Relaxed crystal structures

Hf10Ti20N39F (Amm2), no spin, relaxed in r2SCAN:
{"group": "Amm2", "cell": {"a": 9.994, "b": 14.784, "c": 9.762}, "sites": [["Hf", "2a", 0, 0, 0.1159], ["Hf", "4d", 0, 0.1991, 0.1168], ["Hf", "4d", 0, 0.3961, 0.13], ["Hf", "2b", 0.5, 0, 0.8794], ["Hf", "4e", 0.5, 0.2, 0.8815], ["Hf", "4e", 0.5, 0.3991, 0.8843], ["F", "2a", 0, 0, 0.4686], ["N", "4d", 0, 0.1965, 0.4621], ["N", "4d", 0, 0.3996, 0.4579], ["N", "2b", 0.5, 0, 0.5416], ["N", "4e", 0.5, 0.2003, 0.5407], ["N", "4e", 0.5, 0.4006, 0.5408], ["Ti", "4c", 0.2013, 0, 0.3549], ["Ti", "8f", 0.1791, 0.1988, 0.3709], ["Ti", "8f", 0.1808, 0.4006, 0.3703], ["Ti", "4c", 0.3198, 0, 0.628], ["Ti", "8f", 0.3215, 0.199, 0.6325], ["Ti", "8f", 0.3219, 0.3966, 0.626], ["N", "4c", 0.2506, 0, -0.0013], ["N", "8f", 0.2492, 0.1998, 0.0011], ["N", "8f", 0.251, 0.4009, -0.002], ["N", "4c", 0.3704, 0, 0.2701], ["N", "8f", 0.3683, 0.2008, 0.2692], ["N", "8f", 0.3687, 0.3997, 0.2691], ["N", "4c", 0.131, 0, 0.7296], ["N", "8f", 0.1306, 0.2002, 0.7308], ["N", "8f", 0.1316, 0.4018, 0.7314]]}

HfTi2N4 (Cmcm), relaxed in PBEsol:
{"group": "Cmcm", "cell": {"a": 2.95, "b": 9.691, "c": 9.892}, "sites": [["Hf", "4c", 0, 0.1157, 0.25], ["Ti", "8f", 0, 0.3683, 0.0703], ["N", "4a", 0, 0, 0], ["N", "4c", 0, 0.4577, 0.25], ["N", "8f", 0, 0.2689, 0.6196]]}
